Relaxed structures: amorphous Si72Na12B8P8 oxide

A learned potential made each cell by melting and quenching, and DFT then relaxed it at 0 K.

A cell of the glass, with its volume free (B3Na4O64P3Si25), relaxed in r2SCAN+rVV10:
99
Lattice="11.5119 0 0 0 11.5119 0 0 0 11.5119" pbc="T T T"
O 0.151 2.591 0.018
Si 0.59 10.729 0.103
Si 3.397 9.873 0.158
O 6.059 1.453 0.548
B 9.026 2.239 0.569
O 2.117 10.77 0.658
Na 7.844 5.179 0.803
O 2.437 3.373 0.945
O 1.242 7.288 1.1
O 11.094 11.274 1.206
Si 0.844 3.343 1.283
O 0.241 4.825 1.334
O 8.884 3.209 1.352
O 4.242 9.477 1.458
B 5.632 0.89 1.698
O 5.834 5.488 1.657
Si 0.461 6.248 2.047
O 4.363 1.084 2.195
O 10.485 6.84 2.325
O 6.495 0.071 2.384
O 0.581 2.518 2.623
Si 10.562 10.985 2.695
O 9.115 0.131 2.883
O 10.578 9.399 2.935
Si 4.226 9.216 3.047
Si 5.576 5.116 3.133
O 8.259 8.177 3.165
O 1.448 6.052 3.316
Si 9.866 8.003 3.263
O 5.661 3.479 3.449
O 3.149 8.085 3.436
Si 7.641 0.178 3.522
O 5.689 8.704 3.451
O 0.104 0.127 3.725
Si 3.877 0.688 3.709
O 4.094 5.592 3.766
O 3.853 10.585 3.845
Si 0.847 1.54 3.866
O 2.421 1.293 4.048
Si 2.856 6.583 3.962
Si 7.123 8.812 4.147
O 6.72 5.736 4.184
O 7.42 1.568 4.31
O 7.477 10.366 4.469
Si 6.095 2.473 4.613
O 4.878 1.359 4.814
O 10.242 7.568 4.766
O 10.626 4.812 4.854
O 0.175 2.268 5.154
O 2.478 6.721 5.55
Si 10.188 6.22 5.637
Si 7.132 6.315 5.613
O 7.028 7.969 5.551
Si 11.46 3.736 5.718
O 6.335 3.247 5.986
O 8.654 5.934 6.036
O 1.385 4.342 6.145
Si 1.502 5.932 6.542
O 6.068 5.809 6.739
O 11.453 6.417 6.662
O 10.523 3.591 7.12
Si 5.916 4.233 7.232
Na 4.515 1.475 7.312
Na 5.509 8.5 7.419
O 4.655 3.71 7.962
O 2.148 6.032 8.011
O 4.881 10.631 7.985
O 7.363 4.145 8.109
O 9.295 7.35 8.331
O 8.204 1.724 8.377
P 10.729 3.565 8.623
O 11.356 2.204 8.945
P 7.953 3.039 8.971
O 0.139 4.656 9.115
O 6.959 8.113 9.257
O 9.388 3.74 9.362
Si 1.463 5.636 9.395
Si 5.298 11.069 9.424
O 5.439 1.198 9.525
P 8.545 7.526 9.577
Na 9.039 11.453 9.618
B 7.388 9.31 9.815
O 6.792 10.507 9.9
O 2.273 2.247 10.069
O 0.832 6.935 10.06
O 8.716 9.096 10.17
O 0.513 0.195 10.316
Si 0.737 1.778 10.278
O 7.136 3.082 10.294
O 2.487 4.867 10.337
Si 5.763 2.249 10.705
O 8.522 6.547 10.675
O 4.306 10.691 10.659
O 4.586 3.31 10.915
Si 3.008 3.457 10.936
O 2.763 8.567 10.924
O 0.224 9.235 11.133
O 9.16 1.307 11.241
Si 1.265 7.994 11.177

A cell of the glass, with its volume free (B3Na4O66P3Si26), relaxed in r2SCAN+rVV10:
102
Lattice="11.3154 0 0 0 11.3154 0 0 0 11.3154" pbc="T T T"
O 8.32 9.637 0.013
B 9.222 8.624 0.173
O 1.24 4.597 0.387
O 6.269 3.462 0.645
P 1.955 3.208 0.677
Si 7.165 2.138 1.026
Na 5.831 9.256 0.988
O 0.252 6.593 1.066
O 2.801 8.597 1.239
O 5.971 1.004 1.304
O 1.094 2.219 1.325
O 9.925 8.564 1.317
B 0.88 5.451 1.421
O 3.235 3.617 1.457
Na 10.319 1.367 1.98
O 8.312 2.284 2.046
Si 10.659 7.417 2.166
O 4.216 10.486 2.158
O 7.215 9.658 2.535
Si 5.052 0.517 2.559
Si 3.082 9.412 2.597
O 1.115 5.129 2.703
O 9.608 6.354 2.753
O 3.873 1.566 2.922
Si 3.807 3.151 2.933
O 5.25 3.801 3.127
O 1.756 10.072 3.294
O 7.294 5.361 3.383
O 0.229 7.996 3.38
O 3.662 8.366 3.677
Si 7.178 10.538 3.811
O 5.909 0.28 3.887
O 8.478 0.226 4.047
Si 8.645 5.986 3.991
O 2.824 3.7 4.075
Si 5.912 4.925 4.068
Si 1.732 4.883 4.177
O 4.958 6.21 4.169
Si 0.727 9.262 4.268
O 10.123 2.311 4.573
O 2.403 6.235 4.717
Si 3.757 7.137 4.709
O 10.744 10.092 4.749
O 9.338 4.869 4.932
O 8.316 7.294 4.854
Si 8.94 1.302 5.135
O 0.562 4.33 5.107
O 6.965 9.646 5.175
Si 10.403 3.736 5.327
O 6.116 4.328 5.552
O 7.791 2.272 5.705
O 1.476 8.844 5.652
Si 7.702 8.4 5.856
O 4.052 7.671 6.192
Si 10.089 10.217 6.25
O 9.531 0.412 6.382
Si 6.81 3.242 6.513
O 9.015 9.057 6.577
O 6.603 7.651 6.787
O 10.278 3.408 6.896
O 5.671 2.29 7.158
P 1.227 8.956 7.246
O 11.297 10.023 7.328
Si 5.112 7.85 7.39
O 7.63 4.106 7.62
O 0.766 7.633 7.733
O 2.328 9.693 7.906
O 3.184 2.618 8.095
O 5.02 9.302 8.086
Si 4.694 2.073 8.414
Si 10.454 3.295 8.465
O 8.484 6.559 8.501
O 4.778 6.696 8.5
O 4.521 0.52 8.801
O 0.701 3.262 8.807
Si 8.209 5.002 8.826
O 9.655 1.96 8.955
O 2.689 5.044 9.045
O 7.78 8.713 8.992
Si 2.266 3.492 9.082
O 9.706 4.489 9.245
B 8.547 7.636 9.315
Si 4.69 10.31 9.292
O 8.453 11.253 9.27
Na 0.689 10.908 9.509
O 5.294 2.996 9.595
Si 3.785 6.11 9.643
Na 0.316 7.043 9.845
Si 7.626 10.014 9.921
O 7.167 4.913 10.033
P 9.09 1.105 10.125
O 6.088 10.329 10.194
O 2.947 7.261 10.367
O 3.629 9.823 10.398
O 9.338 7.652 10.471
O 2.485 2.824 10.584
Si 5.848 4.15 10.589
O 1.005 9.076 10.631
O 4.699 5.296 10.721
O 7.862 1.776 10.776
Si 2.495 8.745 10.941
O 10.188 0.66 11.005

A cell of the glass, with its volume free (B2Na5O65P3Si26), relaxed in r2SCAN+rVV10:
101
Lattice="11.4936 0 0 0 11.4936 0 0 0 11.4936" pbc="T T T"
O 8.443 4.385 0.216
O 6.239 7.286 0.41
O 9.299 0.262 0.451
O 10.328 2.655 0.64
Si 0.732 7.221 0.626
O 2.187 7.982 0.634
O 4.238 9.692 0.744
O 10.952 8.187 0.917
Si 9.331 8.389 0.919
P 5.141 10.982 0.886
O 4.151 0.695 1.298
Si 9.247 3.611 1.41
O 8.492 7.137 1.522
O 6.374 10.818 1.625
P 6.9 6.897 1.692
Si 3.082 8.886 1.654
O 0.737 6.126 1.805
O 9.008 9.636 1.902
Si 9.531 11.178 1.947
O 8.227 2.715 2.248
O 6.681 5.543 2.244
O 2.093 10.015 2.215
O 11.139 11.093 2.224
O 10.107 4.625 2.315
Na 6.124 3.528 2.646
O 3.87 8.015 2.737
O 6.539 7.981 2.814
Si 11.259 5.527 2.954
O 8.771 0.483 3.096
Si 0.794 10.382 3.089
B 8.26 1.843 3.446
Si 5.188 8.212 3.742
Na 7.211 10.372 3.682
O 10.525 6.735 3.778
O 0.271 9.047 3.832
O 6.858 1.788 3.883
O 0.788 4.688 3.88
O 1.339 11.438 4.17
O 5.25 9.618 4.437
O 9.099 2.444 4.469
Si 11.012 7.94 4.728
O 5.158 6.963 4.831
O 1.614 2.415 5.028
B 6.394 1.361 5.112
Si 0.931 3.895 5.272
Si 1.028 0.95 5.359
O 9.879 8.714 5.588
O 7.295 0.434 5.743
O 5.232 1.66 5.656
O 10.97 1.046 5.765
Si 9.98 2.369 5.774
O 0.498 7.257 5.819
O 3.016 8.016 5.761
O 10.95 3.672 5.87
Na 4.442 11.006 5.97
O 1.956 4.618 6.249
Si 4.321 7.111 6.198
Na 4.232 3.42 6.416
O 7.52 8.402 6.53
O 1.908 0.3 6.599
Si 1.695 7.898 6.671
O 3.957 5.709 6.894
Si 9.01 8.956 6.913
O 1.145 9.419 7.018
O 9.196 2.384 7.172
O 8.807 10.531 7.308
Si 7.422 11.423 7.265
O 5.044 7.98 7.383
Si 6.386 8.786 7.623
O 6.183 10.399 7.605
P 1.915 10.624 7.629
Si 2.409 5.33 7.673
O 2.105 6.994 7.929
O 3.292 10.333 8.036
O 9.453 8.166 8.273
O 7.385 1.107 8.386
O 0.919 4.997 8.45
Si 8.545 2.228 8.622
O 3.256 4.216 8.668
O 0.929 11.068 8.754
O 1.733 2.052 9.13
O 6.954 8.351 9.102
O 8.057 3.674 9.182
Si 8.452 7.821 9.538
O 9.581 1.651 9.713
Si 2.575 3.289 9.803
O 8.399 6.229 9.768
Si 1.316 0.68 9.886
O 10.425 4.561 10.033
Si 0.453 5.075 9.97
Si 8.82 4.729 10.176
Na 4.949 8.057 10.372
O 2.62 0.168 10.683
O 3.77 2.546 10.7
O 0.55 6.537 10.671
O 1.546 4.103 10.762
O 5.232 0.044 10.871
O 0.159 0.783 10.948
O 8.922 8.616 10.856
Si 3.89 1.013 11.163
Si 10.172 1.371 11.179

A cell of the glass, with its volume free (B3Na4O64P3Si25), relaxed in r2SCAN+rVV10:
99
Lattice="11.1455 0 0 0 11.1455 0 0 0 11.1455" pbc="T T T"
Na 3.28 3.302 0.109
Si 7.032 3.224 0.265
O 7.311 4.792 0.54
O 3.232 1.143 0.643
Si 6.206 5.931 0.611
Si 0.771 6.741 0.618
O 0.184 8.257 0.67
O 8.523 0.59 0.804
O 4.579 5.604 0.918
P 11.123 4.089 1.099
Si 3.687 6.986 1.092
O 10.963 5.655 1.398
O 2.145 6.772 1.495
O 1.643 10.43 1.482
P 2.905 0.061 1.576
O 6.872 2.415 1.607
O 10.022 3.303 1.633
O 1.414 3.741 1.803
O 6.624 6.874 1.845
Na 8.125 8.45 1.906
B 8.673 0.361 2.154
O 4.253 7.837 2.35
O 9.199 10.283 2.554
O 3.803 10.791 2.682
O 8.313 1.196 3.134
Si 5.676 7.396 3.109
Na 2.259 8.893 3.167
Si 7.154 2.431 3.326
Si 1.767 3.282 3.35
O 3.146 2.415 3.399
O 6.724 4.052 3.357
O 5.746 1.597 3.736
O 6.442 8.591 3.734
O 0.576 2.301 3.798
B 9.623 10.266 3.882
O 5.213 6.077 3.957
O 10.817 10.875 4.125
O 1.985 4.619 4.234
Na 5.521 10.492 4.166
Si 4.406 2.167 4.428
Si 5.86 4.712 4.538
Si 0.17 1.114 4.81
O 8.908 9.582 4.816
O 7.812 2.638 4.984
O 4.722 3.633 5.044
O 2.188 7.075 5.297
O 3.008 9.617 5.431
O 4.04 0.982 5.53
O 1.501 0.711 5.601
Si 1.765 5.487 5.579
O 10.181 1.649 5.777
O 6.721 5.081 5.819
O 0.219 5.245 5.963
Si 2.85 0.014 6.061
Si 8.604 1.814 6.092
O 7.884 0.356 6.212
O 4.627 7.665 6.236
Si 3.086 8.124 6.179
Si 8.092 9.922 6.193
O 6.588 9.35 6.4
O 2.707 5.046 6.812
O 8.95 5.219 7.161
Si 7.36 5.403 7.231
O 10.56 7.27 7.172
Si 5.895 8.109 7.167
Si 10.495 5.649 7.289
O 8.933 9.344 7.426
O 6.979 6.962 7.478
O 0.367 9.745 7.477
O 8.697 2.312 7.658
O 2.506 8.309 7.688
O 2.75 10.914 7.675
Si 10.321 8.687 7.855
O 4.26 3.487 8.242
Si 1.817 9.692 8.23
Si 3.274 4.785 8.298
O 6.712 4.455 8.374
O 6.362 1.816 8.569
O 11.121 4.983 8.582
O 5.239 8.488 8.618
O 4.143 6.075 8.774
Si 5.713 3.28 8.885
Si 7.95 1.79 8.981
O 2.172 4.386 9.388
O 10.374 8.474 9.448
O 8.464 0.301 9.481
Si 4.82 7.284 9.62
B 0.851 4.936 9.702
O 1.54 9.667 9.829
O 8.114 2.72 10.293
O 1.028 6.272 10.274
O 6.164 6.735 10.352
O 5.598 3.305 10.528
Si 0.119 9.268 10.542
O 0.292 3.982 10.751
O 3.817 7.781 10.817
O 10.395 10.627 10.842
P 8.822 10.711 10.811
O 8.136 9.429 10.998

A cell of the glass, with its volume free (B3Na4O66P3Si26), relaxed in r2SCAN+rVV10:
102
Lattice="11.2572 0 0 0 11.2572 0 0 0 11.2572" pbc="T T T"
O 1.67 1.666 0.114
Na 8.1 5.989 0.138
Si 5.453 8.631 0.325
Si 0.999 6.231 0.58
O 6.256 2.744 0.737
O 4.119 4.889 0.871
O 6.421 7.534 1.007
O 8.764 3.718 1.253
O 4.423 9.29 1.349
O 8.55 10.339 1.251
O 1.467 4.911 1.394
Si 1.883 1.185 1.619
O 0.556 7.365 1.642
Si 7.408 2.938 1.796
O 0.506 0.324 1.94
O 3.136 0.228 1.966
O 7.991 1.503 2.206
O 10.88 3.254 2.171
B 9.688 3.889 2.275
Si 4.252 5.323 2.423
B 6.522 7.171 2.44
Si 1.092 3.82 2.495
Si 3.626 10.035 2.506
O 2.01 2.512 2.565
O 7.786 6.43 2.614
Si 8.331 11.248 2.597
O 5.451 6.259 2.79
O 2.325 9.113 2.796
O 2.922 6.295 2.876
Si 0.982 8.255 2.902
O 6.929 3.889 3.01
O 11.031 9.265 3.178
O 6.493 8.311 3.313
Si 11.21 10.871 3.298
O 9.408 4.599 3.395
O 9.685 0.119 3.514
O 4.059 4.138 3.516
Si 7.86 5.136 3.559
O 7.154 10.8 3.588
O 4.594 10.136 3.805
O 1.157 4.733 3.879
P 2.033 5.997 4.109
Si 6.129 9.623 4.094
O 1.152 7.242 4.224
O 1.103 11.162 4.413
O 7.532 5.321 5.145
Si 3.863 4.217 5.158
O 2.902 5.71 5.315
O 6.925 2.898 5.643
Na 7.877 0.938 5.711
O 6.422 9.564 5.682
O 5.247 4.822 5.778
O 3.127 3.103 5.908
P 6.689 4.301 6.026
Si 1.306 10.749 5.968
O 10.666 6.418 6.382
O 2.402 9.593 6.381
O 11.072 10.307 6.416
O 1.683 0.796 6.845
Si 6.308 9.706 7.292
O 9.272 4.489 7.377
O 6.917 4.625 7.506
O 9.026 0.194 7.612
Na 1.882 3.779 7.557
P 10.103 5.769 7.555
O 4.782 9.336 7.662
O 6.644 11.22 7.73
Si 3.183 9.375 7.825
Si 10.344 10.595 7.838
O 7.379 8.683 8.004
O 8.254 2.321 8.327
O 10.045 9.123 8.414
Si 1.677 0.593 8.463
O 9.153 6.716 8.467
O 2.776 7.95 8.527
Si 8.066 3.922 8.593
O 0.01 5.256 8.557
Si 7.731 0.794 8.714
Si 8.747 8.268 8.776
O 2.719 10.629 8.78
O 0.159 0.065 8.867
O 1.923 2.041 9.071
O 3.883 5.631 9.561
O 6.487 1.335 9.754
O 6.864 3.998 9.794
O 9.13 4.417 9.819
Si 3.326 7.137 9.823
Si 10.714 4.527 9.96
O 8.481 11.17 10.014
O 0.05 3.053 10.237
O 4.494 3.063 10.193
B 1.498 2.675 10.314
Si 6.063 2.734 10.369
O 2.159 3.953 10.438
O 4.558 7.992 10.408
O 8.531 8.525 10.399
Si 3.694 4.384 10.611
Na 10.49 1.016 10.911
O 2.113 6.921 10.902
O 6.375 9.839 11
Si 7.981 9.975 10.999
O 10.929 5.711 11.073

A cell of the glass, with its volume free (B3Na5O64P2Si26), relaxed in r2SCAN+rVV10:
100
Lattice="11.3509 0 0 0 11.3509 0 0 0 11.3509" pbc="T T T"
Si 5.181 2.114 0.346
O 0.32 8.591 0.298
O 1.093 3.375 0.401
O 5.285 3.718 0.74
O 2.783 8.283 0.943
O 9.135 10.371 0.908
O 5.261 8.821 1.022
Na 7.013 7.465 1.247
Si 1.239 7.891 1.425
Si 9.263 4.555 1.508
O 0.959 6.339 1.619
O 5.685 1.333 1.692
O 10.041 3.128 1.676
Si 0.334 3.134 1.774
P 3.997 8.811 1.761
O 7.669 4.485 1.923
Si 6.045 4.35 2.04
O 0.723 1.606 2.147
O 5.432 5.832 2.229
O 3.601 10.246 2.255
O 10.098 5.645 2.372
Si 9.123 10.442 2.493
B 0.215 5.662 2.701
O 0.742 4.28 2.855
O 1.025 8.646 2.853
O 8.063 0.175 3.041
O 4.006 7.904 3.038
O 8.611 8.977 3.034
O 10.548 10.927 3.066
Si 5.352 1.778 3.231
O 5.592 3.384 3.288
Si 0.347 0.655 3.367
O 3.827 1.259 3.496
Si 5.066 6.729 3.573
Si 3.224 11.105 3.597
O 6.486 7.544 3.701
O 1.643 11.169 3.803
O 0.548 6.358 4.009
Si 0.831 7.928 4.301
Si 7.581 8.56 4.253
Na 2.401 5.002 4.401
Si 7.425 0.106 4.532
O 6.21 1.148 4.45
O 0.092 1.709 4.61
O 4.465 5.914 4.751
O 6.911 9.936 4.792
O 3.778 10.322 4.879
O 10.928 8.603 5.073
O 2.125 8.218 5.269
O 8.42 7.806 5.4
O 8.557 0.441 5.63
B 0.264 1.298 5.885
Si 3.133 9.311 5.963
Si 9.777 8.28 6.137
O 11.13 0.113 6.296
O 2.108 4.329 6.668
O 4.414 8.634 6.668
Si 9.592 11.224 6.745
O 0.952 2.093 6.804
B 1.552 3.235 6.806
Na 4.887 5.071 6.811
O 9.428 9.637 6.959
O 10.24 7.091 7.135
O 2.317 10.139 7.116
O 9.447 0.762 8.058
O 6.969 1.544 8.134
Na 2.062 6.165 8.19
Si 4.565 8.132 8.22
O 4.263 6.609 8.316
O 5.38 3.742 8.488
Si 9.598 6.681 8.563
O 4.307 1.298 8.678
O 9.194 5.142 8.663
O 8.235 7.568 8.678
O 6.082 8.59 8.74
Si 2.319 9.943 8.739
Si 5.657 2.25 8.838
Si 8.3 1.35 9.034
O 1.051 8.986 9.085
O 3.635 9.11 9.136
O 2.038 2.554 9.428
O 11.227 3.921 9.562
O 2.251 11.309 9.589
Si 3.07 1.36 9.733
O 8.855 2.713 9.691
O 10.64 7.153 9.706
P 7.078 7.879 9.664
Si 9.656 4.102 9.839
O 10.062 9.729 9.922
O 2.261 5.127 10.068
Na 4.595 5.245 10.06
Si 11.223 8.619 10.111
O 8.12 0.186 10.153
Si 1.384 3.85 10.232
O 6.125 1.967 10.421
O 6.595 6.732 10.452
O 7.658 8.96 10.646
Si 8.748 10.198 10.721
O 3.697 1.615 11.243
O 9.288 4.833 11.247
